Relaxed point defects in IrPS (P213)

Each is one defect in a periodic cell, named by the atoms that it adds and removes. Nearby atoms may have rearranged, and its site needn't be the most stable one. Unless it was free, the lattice is the bulk crystal's, which may come from another functional.

One interstitial Ir atom (Ir17P16S16, charge -2, atomic moments summing to 0.7 μB), loosely relaxed in r2SCAN:
49
Lattice="5.6674 -5.6674 -5.6674 5.6674 5.6674 -5.6674 5.6674 -5.6674 5.6674" pbc="T T T"
P 9.136 -2.138 -7.979
P 7.841 0.639 -6.359
S 11.988 -2.173 -6.332
S 6.299 3.492 -6.293
Ir 8.453 -2.576 -5.894
Ir 11.475 -5.606 -5.685
Ir 14.211 -2.884 -5.698
Ir 5.688 0.047 -5.658
Ir 8.502 2.728 -5.733
P 10.718 -3.416 -5.056
S 9.126 -0.565 -5.072
Ir 8.993 -4.799 -4.79
P 6.325 -6.316 -3.468
P 12.007 -6.305 -3.492
S 7.838 -3.377 -3.486
S 13.538 -3.428 -3.454
P 6.283 -0.615 -3.484
S 7.864 2.168 -3.456
Ir 5.615 -2.773 -2.886
Ir 11.31 -2.757 -2.886
Ir 5.619 2.875 -2.9
Ir 14.138 -5.671 -2.849
Ir 8.465 -0.02 -2.825
Ir 8.44 -5.828 -2.568
P 9.142 -7.931 -2.151
S 5.048 -5.029 -2.237
S 10.707 -5.04 -2.208
P 3.447 -2.167 -2.187
P 9.137 -2.169 -2.218
S 5.048 0.633 -2.221
S 10.696 0.636 -2.233
P 2.033 0.855 -0.86
S 11.901 -7.804 -0.659
P 7.907 0.64 -0.652
P 7.869 -5.026 -0.581
S 6.292 -2.199 -0.641
Ir 8.539 -2.851 -0.052
Ir 11.34 -11.264 -0.008
Ir 5.71 -5.62 0.02
P 10.693 -9.123 0.625
S 9.128 -6.292 0.647
P 5.049 -3.52 0.615
P 10.705 -3.45 0.608
S 9.141 -0.615 0.584
S 3.782 -1.186 0.977
S 7.879 -3.441 2.141
P 6.295 -6.289 2.176
Ir 8.449 -5.679 2.828
Ir 5.648 -2.823 2.807

One interstitial P atom (Ir16P17S16, charge +1), loosely relaxed in r2SCAN:
49
Lattice="5.6674 -5.6674 -5.6674 5.6674 5.6674 -5.6674 5.6674 -5.6674 5.6674" pbc="T T T"
P 11.926 -0.694 -9.132
Ir 11.285 -2.793 -8.518
Ir 8.463 -0.014 -8.459
P 9.132 -2.178 -7.888
S 10.702 0.624 -7.88
S 11.955 -2.183 -6.277
P 7.87 0.673 -6.304
S 6.305 3.471 -6.275
P 13.526 -4.981 -6.246
Ir 5.675 -5.65 -5.661
Ir 8.528 -2.845 -5.738
Ir 11.362 -5.612 -5.621
Ir 5.71 0.055 -5.633
S 9.217 -0.511 -5.102
S 14.782 -6.273 -5.017
P 10.703 -3.449 -5.021
P 5.045 2.204 -5.019
S 7.484 -4.074 -3.768
P 7.892 -2.123 -3.552
P 11.959 -6.281 -3.456
P 6.28 -0.562 -3.453
S 13.543 -3.445 -3.439
S 7.868 2.26 -3.449
Ir 11.312 -8.456 -2.863
Ir 11.326 -2.771 -2.859
Ir 8.496 -5.772 -2.761
Ir 5.58 -2.786 -2.848
Ir 2.807 -0.015 -2.798
Ir 8.502 0.145 -2.707
P 9.156 -7.885 -2.163
S 10.711 -5.019 -2.201
P 3.436 -2.172 -2.18
S 5.001 0.678 -2.168
P 9.291 -2.026 -2.023
P 2.189 0.627 -0.67
S 11.939 -7.854 -0.634
P 7.908 -5.013 -0.622
S 6.297 -2.178 -0.611
Ir 8.524 -8.517 -0.004
Ir 5.734 -5.598 0.012
Ir 8.548 -2.853 0.001
Ir 2.869 -2.844 -0.023
P 10.657 -9.139 0.618
S 9.14 -6.278 0.634
P 5.056 -3.444 0.63
S 3.465 -0.633 0.619
P 6.318 -6.28 2.191
S 7.878 -3.452 2.217
S 5.088 -4.991 3.455

One interstitial P atom (Ir16P17S16, charge +3), loosely relaxed in r2SCAN:
49
Lattice="5.6674 -5.6674 -5.6674 5.6674 5.6674 -5.6674 5.6674 -5.6674 5.6674" pbc="T T T"
P 11.956 -0.701 -9.105
Ir 11.317 -2.822 -8.482
Ir 8.494 -0.017 -8.439
P 9.152 -2.178 -7.851
S 6.286 -2.195 -6.281
S 11.979 -2.199 -6.251
P 7.874 0.675 -6.301
P 13.558 -5.013 -6.248
S 6.351 3.463 -6.234
Ir 5.698 -5.658 -5.633
Ir 11.391 -5.626 -5.606
Ir 8.535 -2.819 -5.639
Ir 5.71 0.051 -5.63
S 9.206 -0.532 -5.097
S 14.815 -6.279 -4.991
P 10.745 -3.455 -4.985
P 5.073 2.198 -4.989
S 7.52 -4.082 -3.808
P 6.198 -0.529 -3.475
P 11.992 -6.304 -3.442
S 13.596 -3.463 -3.434
P 7.974 -2.15 -3.371
S 7.9 2.232 -3.434
Ir 5.672 -2.776 -2.861
Ir 11.341 -8.478 -2.846
Ir 11.394 -2.789 -2.829
Ir 2.836 -0.024 -2.782
Ir 8.512 0.027 -2.781
Ir 8.525 -5.76 -2.749
P 9.177 -7.902 -2.158
S 5.065 -5.044 -2.186
S 10.747 -5.043 -2.192
P 3.476 -2.182 -2.167
S 5.049 0.664 -2.139
P 9.413 -2.103 -1.935
P 7.922 -5.011 -0.6
S 6.332 -2.187 -0.579
P 2.213 0.609 -0.65
Ir 8.549 -8.532 -0.007
Ir 5.753 -5.619 0.044
Ir 2.905 -2.862 -0.001
Ir 8.582 -2.848 0.052
P 10.682 -9.144 0.617
S 9.142 -6.289 0.639
S 3.503 -0.648 0.636
P 5.086 -3.463 0.651
P 6.342 -6.299 2.211
S 7.905 -3.464 2.253
S 5.087 -5.019 3.478

One interstitial P atom (Ir16P17S16, charge +5), loosely relaxed in r2SCAN:
49
Lattice="5.6674 -5.6674 -5.6674 5.6674 5.6674 -5.6674 5.6674 -5.6674 5.6674" pbc="T T T"
P 11.953 -0.676 -9.156
Ir 8.488 -0.038 -8.457
P 9.152 -2.195 -7.887
S 10.722 0.612 -7.905
P 13.505 -4.975 -6.26
S 6.314 -2.216 -6.312
S 11.981 -2.207 -6.31
P 7.896 0.613 -6.29
S 6.411 3.378 -6.23
Ir 8.535 -2.882 -5.73
Ir 5.703 0.026 -5.662
Ir 11.355 -5.612 -5.62
S 9.139 -0.67 -5.053
S 14.73 -6.246 -4.992
P 10.739 -3.444 -5.03
P 5.069 2.148 -5.009
S 7.902 -3.641 -3.641
P 11.968 -6.281 -3.45
S 13.596 -3.491 -3.481
P 6.19 -0.586 -3.513
S 7.902 2.178 -3.455
Ir 5.648 -2.82 -2.883
Ir 11.441 -2.792 -2.866
Ir 5.643 2.843 -2.872
Ir 8.473 -5.723 -2.833
Ir 8.457 -0.081 -2.751
P 9.158 -7.871 -2.204
S 10.724 -5.028 -2.222
P 3.445 -2.199 -2.208
P 7.806 -2.186 -2.201
S 5.04 0.65 -2.191
P 9.94 -1.652 -1.642
P 7.882 -5.061 -0.657
P 2.216 0.602 -0.676
S 6.169 -2.155 -0.512
Ir 8.524 -2.822 -0.06
Ir 11.302 -0.071 -0.073
Ir 8.554 -8.524 -0.045
Ir 5.721 -5.656 0.01
Ir 2.917 -2.897 -0.02
P 10.71 -9.16 0.57
S 9.139 -6.296 0.592
S 3.46 -0.65 0.612
P 5.023 -3.558 0.67
P 6.383 -6.315 2.128
S 7.91 -3.47 2.19
Ir 8.494 -5.702 2.832
Ir 5.654 -2.801 2.783
S 5.116 -4.986 3.366

One interstitial P atom (Ir16P17S16, charge -1), loosely relaxed in r2SCAN:
49
Lattice="5.6674 -5.6674 -5.6674 5.6674 5.6674 -5.6674 5.6674 -5.6674 5.6674" pbc="T T T"
P 11.977 -0.689 -9.133
Ir 11.298 -2.799 -8.53
P 9.152 -2.167 -7.923
S 6.282 -2.217 -6.281
S 11.985 -2.205 -6.285
P 7.887 0.605 -6.291
P 13.541 -5.017 -6.249
Ir 8.637 -2.884 -5.844
Ir 5.69 -5.669 -5.657
Ir 14.203 -2.89 -5.661
Ir 8.506 2.768 -5.677
Ir 11.375 -5.65 -5.611
Ir 5.711 0.024 -5.625
S 9.209 -0.625 -5.074
S 14.795 -6.301 -5.019
P 5.024 -3.48 -4.979
P 10.722 -3.481 -5.049
P 5.04 2.18 -5.019
S 7.887 -4.198 -4.058
P 11.962 -0.647 -3.48
P 11.976 -6.323 -3.446
S 13.483 -3.48 -3.438
P 7.631 -2.393 -3.368
P 6.289 -0.586 -3.446
S 7.875 2.204 -3.432
Ir 11.276 -2.81 -2.868
Ir 8.559 -5.863 -2.77
Ir 14.139 -5.7 -2.814
Ir 5.508 -2.71 -2.721
Ir 8.487 0.078 -2.701
S 10.729 -5.072 -2.195
S 5.085 -5.01 -2.219
P 3.346 -2.221 -2.175
S 4.999 0.665 -2.18
P 9.163 -7.949 -2.133
P 9.216 -2.085 -2.052
P 7.913 -5.044 -0.653
P 2.199 0.602 -0.708
S 6.266 -2.204 -0.564
S 11.945 -2.226 -0.616
Ir 5.727 -5.629 0.012
Ir 8.55 -2.882 0.004
S 9.137 -6.307 0.626
S 3.493 -0.732 0.586
P 5.031 -3.495 0.656
S 7.885 -3.473 2.218
Ir 5.643 -2.835 2.824
Ir 8.442 -5.729 2.865
S 5.067 -5.037 3.461

One interstitial P atom (Ir16P17S16, charge +2, atomic moments summing to 0.8 μB), loosely relaxed in r2SCAN:
49
Lattice="5.6674 -5.6674 -5.6674 5.6674 5.6674 -5.6674 5.6674 -5.6674 5.6674" pbc="T T T"
P 11.928 -0.689 -9.131
Ir 11.285 -2.799 -8.511
Ir 8.464 -0.007 -8.461
P 9.126 -2.169 -7.88
S 10.702 0.632 -7.878
P 13.53 -4.991 -6.258
S 11.953 -2.185 -6.275
P 7.858 0.682 -6.314
S 6.313 3.474 -6.266
Ir 5.67 -5.648 -5.658
Ir 8.519 -2.83 -5.703
Ir 11.363 -5.614 -5.624
Ir 5.697 0.059 -5.64
S 9.196 -0.516 -5.111
S 14.783 -6.272 -5.016
P 10.711 -3.446 -5.013
P 5.044 2.208 -5.015
S 7.49 -4.066 -3.794
P 11.961 -6.286 -3.459
P 7.92 -2.113 -3.478
P 6.216 -0.533 -3.471
S 7.869 2.253 -3.451
S 13.556 -3.446 -3.448
Ir 11.311 -8.461 -2.865
Ir 5.613 -2.775 -2.867
Ir 11.347 -2.776 -2.854
Ir 8.496 -5.759 -2.765
Ir 2.807 -0.013 -2.801
Ir 8.494 0.092 -2.756
P 9.153 -7.885 -2.171
S 10.715 -5.025 -2.206
P 3.443 -2.171 -2.184
S 5.01 0.681 -2.162
P 9.337 -2.06 -1.991
P 2.185 0.624 -0.669
S 11.933 -7.853 -0.634
P 7.9 -5.008 -0.622
S 6.301 -2.178 -0.606
Ir 8.522 -8.518 -0.017
Ir 5.726 -5.603 0.017
Ir 2.872 -2.845 -0.022
Ir 8.55 -2.847 0.014
P 10.656 -9.136 0.607
S 9.126 -6.277 0.626
P 5.056 -3.447 0.63
S 3.47 -0.633 0.618
P 6.315 -6.283 2.19
S 7.878 -3.45 2.224
S 5.073 -4.999 3.456

One interstitial P atom (Ir16P17S16, charge +4, atomic moments summing to 0.8 μB), loosely relaxed in r2SCAN:
49
Lattice="5.6674 -5.6674 -5.6674 5.6674 5.6674 -5.6674 5.6674 -5.6674 5.6674" pbc="T T T"
P 11.97 -0.664 -9.144
Ir 8.491 -0.038 -8.465
P 9.158 -2.191 -7.888
P 13.531 -4.994 -6.256
S 6.315 -2.203 -6.31
S 11.982 -2.206 -6.31
P 7.893 0.622 -6.301
S 6.388 3.431 -6.238
Ir 5.711 -5.655 -5.656
Ir 8.543 -2.874 -5.733
Ir 5.703 0.037 -5.67
Ir 11.368 -5.614 -5.62
S 9.13 -0.658 -5.057
S 14.788 -6.265 -5.001
P 10.739 -3.451 -5.045
P 5.073 2.169 -5.025
S 7.858 -3.668 -3.668
P 11.981 -6.29 -3.454
S 13.61 -3.491 -3.479
P 6.188 -0.573 -3.52
S 7.898 2.178 -3.452
Ir 5.634 -2.811 -2.879
Ir 11.43 -2.814 -2.892
Ir 5.646 2.85 -2.874
Ir 8.482 -5.728 -2.821
Ir 8.435 -0.076 -2.771
Ir 2.827 -0.034 -2.826
P 9.164 -7.877 -2.2
S 5.057 -5.055 -2.223
S 10.734 -5.033 -2.232
P 3.438 -2.195 -2.197
P 7.781 -2.208 -2.229
S 5.042 0.652 -2.192
P 9.855 -1.765 -1.766
P 2.222 0.614 -0.668
P 7.875 -5.064 -0.648
S 6.178 -2.161 -0.496
Ir 8.514 -2.845 -0.051
Ir 8.562 -8.524 -0.041
Ir 5.714 -5.652 0.021
Ir 2.906 -2.895 -0.016
P 10.715 -9.154 0.581
S 9.138 -6.295 0.597
S 3.473 -0.645 0.615
P 5.013 -3.555 0.677
P 6.365 -6.307 2.15
S 7.914 -3.471 2.193
Ir 5.658 -2.808 2.783
S 5.103 -5 3.423

One interstitial P atom (Ir16P17S16, charge -2, atomic moments summing to 0.7 μB), loosely relaxed in r2SCAN:
49
Lattice="5.6674 -5.6674 -5.6674 5.6674 5.6674 -5.6674 5.6674 -5.6674 5.6674" pbc="T T T"
P 11.986 -0.689 -9.134
P 9.154 -2.157 -7.923
S 6.283 -2.217 -6.283
S 11.984 -2.209 -6.293
P 7.89 0.605 -6.286
P 13.539 -5.023 -6.243
Ir 8.637 -2.878 -5.855
Ir 5.698 -5.668 -5.661
Ir 14.205 -2.894 -5.658
Ir 8.503 2.765 -5.676
Ir 11.365 -5.648 -5.611
Ir 5.712 0.023 -5.625
P 10.721 -3.485 -5.052
S 9.214 -0.635 -5.074
S 14.799 -6.308 -4.998
P 5.027 -3.487 -4.975
P 5.036 2.177 -5.022
S 7.91 -4.197 -4.052
P 11.959 -0.652 -3.486
P 11.975 -6.324 -3.45
S 13.485 -3.48 -3.435
P 7.643 -2.393 -3.361
P 6.295 -0.582 -3.446
S 7.875 2.214 -3.432
Ir 11.27 -2.814 -2.882
Ir 5.629 2.871 -2.871
Ir 8.558 -5.868 -2.752
Ir 14.125 -5.689 -2.805
Ir 5.512 -2.701 -2.724
Ir 8.48 0.09 -2.703
S 10.72 -5.066 -2.191
S 5.078 -5.001 -2.222
P 3.35 -2.218 -2.171
S 4.996 0.665 -2.182
P 9.163 -7.952 -2.133
P 9.227 -2.067 -2.036
P 7.91 -5.045 -0.656
P 2.198 0.607 -0.717
S 6.267 -2.211 -0.558
S 11.945 -2.219 -0.621
Ir 5.732 -5.637 0.005
Ir 8.544 -2.895 0.009
S 9.136 -6.313 0.624
S 3.492 -0.735 0.57
P 5.026 -3.507 0.657
S 7.885 -3.467 2.221
Ir 5.642 -2.833 2.823
Ir 8.437 -5.734 2.859
S 5.061 -5.04 3.461

One interstitial S atom (Ir16P16S17, charge +2), loosely relaxed in r2SCAN:
49
Lattice="5.6674 -5.6674 -5.6674 5.6674 5.6674 -5.6674 5.6674 -5.6674 5.6674" pbc="T T T"
P 11.913 -0.739 -9.127
Ir 8.463 -0.051 -8.459
P 9.134 -2.218 -7.89
S 10.702 0.592 -7.876
P 13.534 -5.021 -6.255
S 11.962 -2.221 -6.276
P 7.871 0.638 -6.305
S 6.312 3.433 -6.272
Ir 8.543 -2.875 -5.739
Ir 14.196 -2.888 -5.677
Ir 8.545 2.786 -5.696
Ir 5.676 5.649 -5.66
Ir 11.368 -5.649 -5.619
Ir 5.708 0.021 -5.626
S 9.203 -0.547 -5.1
S 14.786 -6.308 -5.017
P 10.717 -3.484 -5.025
P 5.05 2.169 -5.019
S 7.482 -4.19 -3.824
P 11.962 -6.325 -3.456
S 7.9 -2.285 -3.486
P 11.984 -0.655 -3.482
S 7.877 2.219 -3.452
S 13.547 -3.491 -3.447
P 6.237 -0.519 -3.427
Ir 5.615 -2.802 -2.855
Ir 11.323 -2.815 -2.855
Ir 8.496 -5.809 -2.765
Ir 2.81 -0.06 -2.809
Ir 5.619 2.832 -2.847
Ir 8.503 0.084 -2.729
P 9.164 -7.929 -2.165
S 10.712 -5.065 -2.202
P 3.442 -2.218 -2.186
S 5.001 0.649 -2.162
P 9.317 -2.056 -1.998
P 2.195 0.581 -0.686
S 11.948 -7.888 -0.631
P 7.907 -5.053 -0.621
S 6.301 -2.211 -0.601
Ir 5.73 -5.636 0.013
Ir 8.557 -2.888 -0.006
P 10.663 -9.168 0.609
S 9.139 -6.318 0.628
P 5.059 -3.485 0.631
S 3.475 -0.68 0.608
S 7.88 -3.496 2.211
Ir 5.652 -2.831 2.805
S 5.085 -5.033 3.452

One interstitial S atom (Ir16P16S17, charge +4), loosely relaxed in r2SCAN:
49
Lattice="5.6674 -5.6674 -5.6674 5.6674 5.6674 -5.6674 5.6674 -5.6674 5.6674" pbc="T T T"
P 11.904 -0.679 -9.169
P 9.115 -2.189 -7.903
S 10.666 0.614 -7.898
P 13.467 -4.996 -6.324
S 11.909 -2.224 -6.316
P 7.862 0.619 -6.297
S 6.332 3.413 -6.283
Ir 8.485 -2.899 -5.757
Ir 14.152 -2.865 -5.735
Ir 5.696 -0.006 -5.654
Ir 11.314 -0.008 -5.656
Ir 8.526 2.788 -5.718
P 10.679 -3.515 -5.1
S 9.086 -0.664 -5.059
S 14.741 -6.277 -5.016
P 5.046 2.145 -5.034
S 7.518 -3.64 -3.793
P 11.968 -6.351 -3.561
S 13.511 -3.47 -3.487
P 11.956 -0.651 -3.52
P 6.256 -0.644 -3.481
S 7.838 2.236 -3.505
Ir 11.311 -2.879 -2.897
Ir 5.569 -2.841 -2.905
Ir 5.599 2.855 -2.885
Ir 8.449 -5.689 -2.82
Ir 14.1 -5.698 -2.816
Ir 8.41 0.049 -2.848
S 8.969 -3.307 -2.354
P 9.111 -7.886 -2.232
S 10.821 -5.171 -2.218
P 3.416 -2.188 -2.214
S 5.007 0.614 -2.243
P 9.625 -1.403 -1.694
S 11.923 -7.886 -0.676
S 6.254 -2.239 -0.675
P 2.179 0.6 -0.704
P 7.801 -5.148 -0.589
Ir 8.51 -2.955 -0.05
Ir 5.672 0.007 -0.016
P 10.63 -9.156 0.559
S 9.117 -6.338 0.606
P 5.023 -3.492 0.585
S 3.435 -0.648 0.581
S 7.863 -3.479 2.165
Ir 5.637 -2.792 2.732
Ir 8.442 -5.72 2.82
S 5.078 -4.962 3.381
Ir 5.672 -5.658 5.652

One interstitial S atom (Ir16P16S17, charge -2), loosely relaxed in r2SCAN:
49
Lattice="5.6674 -5.6674 -5.6674 5.6674 5.6674 -5.6674 5.6674 -5.6674 5.6674" pbc="T T T"
Ir 11.332 -0.005 -11.328
P 11.949 -0.673 -9.159
Ir 11.235 -2.8 -8.507
P 9.031 -2.247 -7.84
P 7.713 0.82 -6.44
S 11.935 -2.204 -6.284
P 13.474 -4.974 -6.178
S 9.318 -0.438 -5.933
Ir 8.421 -3.14 -5.704
Ir 11.322 -5.634 -5.604
Ir 5.679 0.028 -5.606
P 10.648 -3.505 -5.01
P 5.013 2.187 -5.01
S 8.75 -1.28 -4.284
P 11.909 -6.315 -3.469
S 13.523 -3.461 -3.462
P 11.921 -0.65 -3.515
S 7.804 -3.621 -3.429
P 6.276 -0.611 -3.428
S 7.819 2.199 -3.435
Ir 14.037 -5.697 -2.871
Ir 5.622 -2.802 -2.882
Ir 11.283 -2.826 -2.855
Ir 8.444 -5.757 -2.779
Ir 8.382 0.092 -2.594
S 5.079 -4.991 -2.3
P 9.105 -7.885 -2.169
S 10.669 -5.051 -2.193
P 3.441 -2.203 -2.205
S 4.97 0.634 -2.193
S 10.677 0.623 -2.207
P 9.181 -2.162 -2.086
P 2.134 0.515 -0.677
S 11.924 -7.898 -0.632
P 7.94 -5.045 -0.616
S 6.275 -2.192 -0.624
S 11.899 -2.203 -0.639
Ir 8.521 -8.517 0.026
Ir 5.771 -5.532 -0.036
Ir 8.518 -2.905 -0.022
Ir 2.857 -2.831 -0.027
P 10.685 -9.153 0.618
S 9.148 -6.312 0.629
P 5.025 -3.443 0.628
S 3.417 -0.666 0.635
S 9.081 -0.643 0.641
S 7.831 -3.503 2.209
Ir 5.591 -2.807 2.799
Ir 8.416 -5.747 2.858

One interstitial S atom (Ir16P16S17, charge +3, atomic moments summing to 0.8 μB), loosely relaxed in r2SCAN:
49
Lattice="5.6674 -5.6674 -5.6674 5.6674 5.6674 -5.6674 5.6674 -5.6674 5.6674" pbc="T T T"
P 11.913 -0.734 -9.12
Ir 8.467 -0.048 -8.461
P 9.131 -2.214 -7.883
S 10.703 0.598 -7.872
P 13.532 -5.032 -6.268
S 11.96 -2.221 -6.275
P 7.861 0.645 -6.316
S 6.319 3.437 -6.259
Ir 5.678 -5.678 -5.651
Ir 8.539 -2.857 -5.713
Ir 14.189 -2.889 -5.689
Ir 8.546 2.782 -5.689
Ir 11.367 -5.65 -5.621
Ir 5.697 0.024 -5.638
S 9.196 -0.548 -5.121
S 14.788 -6.302 -5.017
P 10.721 -3.48 -5.02
P 5.05 2.17 -5.014
S 7.47 -4.194 -3.838
P 11.966 -6.33 -3.461
S 13.556 -3.494 -3.455
P 11.983 -0.657 -3.484
P 6.184 -0.522 -3.457
S 7.879 2.204 -3.451
S 7.931 -2.256 -3.427
Ir 5.624 -2.788 -2.861
Ir 11.34 -2.814 -2.852
Ir 8.499 -5.788 -2.765
Ir 8.488 0.024 -2.776
Ir 5.621 2.823 -2.84
P 9.16 -7.938 -2.174
S 10.719 -5.073 -2.206
P 3.442 -2.214 -2.187
S 5.005 0.652 -2.156
P 9.365 -2.096 -1.967
P 2.198 0.585 -0.681
S 11.944 -7.887 -0.632
P 7.902 -5.041 -0.618
S 6.3 -2.206 -0.599
Ir 5.731 -5.637 0.014
Ir 8.559 -2.875 0.009
P 10.658 -9.159 0.604
S 9.129 -6.316 0.619
P 5.061 -3.487 0.629
S 3.48 -0.678 0.609
S 7.878 -3.494 2.218
Ir 5.652 -2.836 2.801
Ir 8.477 -5.724 2.856
S 5.075 -5.042 3.453

One interstitial S atom (Ir16P16S17, charge +1, atomic moments summing to 0.8 μB), loosely relaxed in r2SCAN:
49
Lattice="5.6674 -5.6674 -5.6674 5.6674 5.6674 -5.6674 5.6674 -5.6674 5.6674" pbc="T T T"
P 11.94 -0.714 -9.122
Ir 8.47 -0.044 -8.467
P 9.142 -2.197 -7.904
P 13.537 -5.02 -6.255
S 11.968 -2.212 -6.278
P 7.878 0.625 -6.297
S 6.302 3.437 -6.273
Ir 8.568 -2.884 -5.795
Ir 5.681 -5.678 -5.654
Ir 14.199 -2.889 -5.673
Ir 8.533 2.778 -5.693
Ir 11.37 -5.647 -5.613
Ir 5.709 0.026 -5.621
S 9.19 -0.582 -5.081
S 14.792 -6.302 -5.014
P 10.716 -3.477 -5.038
P 5.045 2.176 -5.017
S 7.671 -4.235 -3.98
P 11.972 -6.325 -3.451
S 13.519 -3.491 -3.454
P 11.969 -0.653 -3.485
S 7.803 -2.39 -3.361
P 6.225 -0.512 -3.418
S 7.878 2.212 -3.446
Ir 11.306 -2.816 -2.856
Ir 5.622 2.851 -2.851
Ir 8.532 -5.844 -2.775
Ir 5.55 -2.716 -2.801
Ir 8.494 0.07 -2.727
S 10.723 -5.071 -2.201
S 5.068 -5.033 -2.216
P 3.401 -2.219 -2.187
S 4.996 0.666 -2.167
P 9.166 -7.943 -2.148
P 9.299 -2.061 -2.002
P 2.199 0.583 -0.713
S 11.953 -7.885 -0.62
P 7.908 -5.048 -0.645
S 6.277 -2.198 -0.58
Ir 5.726 -5.633 0.014
Ir 8.556 -2.88 0.001
P 10.676 -9.151 0.648
S 9.134 -6.312 0.618
P 5.047 -3.49 0.642
S 3.491 -0.709 0.589
S 7.88 -3.488 2.208
Ir 5.651 -2.834 2.816
Ir 8.46 -5.731 2.85
S 5.075 -5.035 3.458

One interstitial S atom (Ir16P16S17, charge +5, atomic moments summing to 0.8 μB), loosely relaxed in r2SCAN:
49
Lattice="5.6674 -5.6674 -5.6674 5.6674 5.6674 -5.6674 5.6674 -5.6674 5.6674" pbc="T T T"
P 11.888 -0.67 -9.182
P 9.111 -2.195 -7.899
S 10.665 0.618 -7.91
P 13.447 -4.98 -6.329
S 11.905 -2.222 -6.321
P 7.866 0.618 -6.295
S 6.321 3.384 -6.284
Ir 8.475 -2.901 -5.741
Ir 14.146 -2.862 -5.733
Ir 11.307 -0.011 -5.665
Ir 8.519 2.79 -5.723
Ir 5.698 -0.012 -5.649
P 10.673 -3.513 -5.105
S 9.088 -0.659 -5.054
S 14.698 -6.273 -5.023
P 5.041 2.132 -5.023
S 7.58 -3.549 -3.732
P 11.973 -6.363 -3.578
S 13.51 -3.463 -3.488
P 11.959 -0.653 -3.535
P 6.269 -0.638 -3.472
S 7.831 2.24 -3.514
Ir 11.29 -2.876 -2.888
Ir 5.586 -2.84 -2.912
Ir 5.599 2.855 -2.89
Ir 8.44 -5.674 -2.836
Ir 14.102 -5.701 -2.814
Ir 8.434 0.068 -2.828
S 9.055 -3.424 -2.262
P 9.108 -7.882 -2.233
S 10.854 -5.194 -2.216
P 3.42 -2.191 -2.223
S 5 0.619 -2.245
P 9.671 -1.349 -1.649
S 11.925 -7.893 -0.677
S 6.247 -2.235 -0.683
P 2.167 0.597 -0.7
P 7.79 -5.16 -0.584
Ir 8.507 -2.95 -0.072
Ir 11.286 -0.03 -0.067
Ir 5.662 0.009 -0.021
P 10.631 -9.16 0.549
S 9.119 -6.339 0.607
P 5.016 -3.491 0.58
S 3.418 -0.651 0.578
S 7.861 -3.473 2.167
Ir 5.636 -2.789 2.73
Ir 8.44 -5.718 2.815
S 5.082 -4.954 3.346

One interstitial S atom (Ir16P16S17, charge -1, atomic moments summing to 0.7 μB), loosely relaxed in r2SCAN:
49
Lattice="5.6674 -5.6674 -5.6674 5.6674 5.6674 -5.6674 5.6674 -5.6674 5.6674" pbc="T T T"
Ir 11.329 -0.004 -11.319
P 11.947 -0.669 -9.152
Ir 11.244 -2.8 -8.505
P 9.031 -2.238 -7.842
P 7.729 0.803 -6.438
S 11.928 -2.206 -6.276
P 13.475 -4.982 -6.192
S 9.359 -0.428 -5.967
Ir 8.397 -3.119 -5.689
Ir 14.177 -2.853 -5.653
Ir 11.324 -5.635 -5.61
Ir 5.693 0.028 -5.611
S 14.748 -6.303 -5.028
P 10.644 -3.51 -5.01
P 5.014 2.186 -5.007
S 8.784 -1.265 -4.336
P 11.906 -6.318 -3.473
S 13.513 -3.456 -3.466
P 11.919 -0.643 -3.504
S 7.814 -3.586 -3.395
P 6.256 -0.612 -3.425
S 7.825 2.191 -3.43
Ir 14.029 -5.688 -2.88
Ir 5.616 -2.798 -2.877
Ir 8.449 -5.746 -2.773
Ir 11.272 -2.824 -2.848
Ir 8.363 0.044 -2.608
S 5.083 -4.984 -2.302
P 9.098 -7.891 -2.179
S 10.68 -5.056 -2.196
P 3.434 -2.203 -2.207
S 4.969 0.637 -2.189
S 10.67 0.622 -2.205
P 9.15 -2.204 -2.093
P 2.136 0.519 -0.675
S 11.915 -7.913 -0.629
P 7.955 -5.044 -0.608
S 6.274 -2.187 -0.62
S 11.909 -2.209 -0.623
Ir 5.792 -5.525 -0.035
Ir 8.526 -2.898 -0.012
Ir 2.844 -2.836 -0.033
P 10.673 -9.154 0.624
S 9.153 -6.314 0.635
P 5.029 -3.44 0.625
S 3.418 -0.659 0.637
S 7.829 -3.504 2.212
Ir 5.591 -2.812 2.802
Ir 8.416 -5.745 2.861

Ir in place of one P atom (Ir17P15S16, charge +2, atomic moments summing to 1.9 μB), loosely relaxed in r2SCAN:
48
Lattice="5.6674 -5.6674 -5.6674 5.6674 5.6674 -5.6674 5.6674 -5.6674 5.6674" pbc="T T T"
Ir 11.323 -2.779 -8.511
Ir 8.485 -0.01 -8.448
P 9.152 -2.169 -7.864
P 7.894 -5.016 -6.282
P 13.554 -4.997 -6.269
S 6.31 -2.184 -6.277
S 11.98 -2.18 -6.275
P 7.887 0.663 -6.281
S 6.314 3.49 -6.254
Ir 8.554 -2.843 -5.694
Ir 5.723 -5.613 -5.614
Ir 11.393 -5.622 -5.619
Ir 5.721 0.052 -5.622
P 10.75 -3.462 -5.05
S 9.149 -6.275 -5.018
S 14.822 -6.264 -5.024
P 5.05 -3.45 -5.03
S 9.144 -0.596 -5.047
P 5.077 2.202 -4.998
P 11.99 -6.288 -3.456
S 7.795 -3.501 -3.537
P 6.281 -0.591 -3.459
P 6.312 -6.281 -3.438
S 13.586 -3.443 -3.444
S 7.893 2.239 -3.433
Ir 11.32 -8.444 -2.852
Ir 5.64 -2.773 -2.855
Ir 11.37 -2.787 -2.875
Ir 8.494 -5.68 -2.763
Ir 2.825 -0.015 -2.776
Ir 8.461 0.015 -2.791
Ir 9.071 -2.302 -2.267
P 9.165 -7.845 -2.167
S 5.059 -5.013 -2.191
S 10.753 -5.038 -2.19
P 3.466 -2.175 -2.17
S 5.061 0.657 -2.188
P 7.881 -5.04 -0.581
S 6.291 -2.183 -0.587
Ir 8.555 -8.505 -0.014
Ir 8.556 -2.874 0.043
Ir 2.884 -2.847 -0.001
Ir 5.716 -5.616 0.052
S 9.149 -6.281 0.647
P 5.053 -3.458 0.652
P 6.332 -6.27 2.208
S 7.895 -3.446 2.255
S 5.069 -5.025 3.479
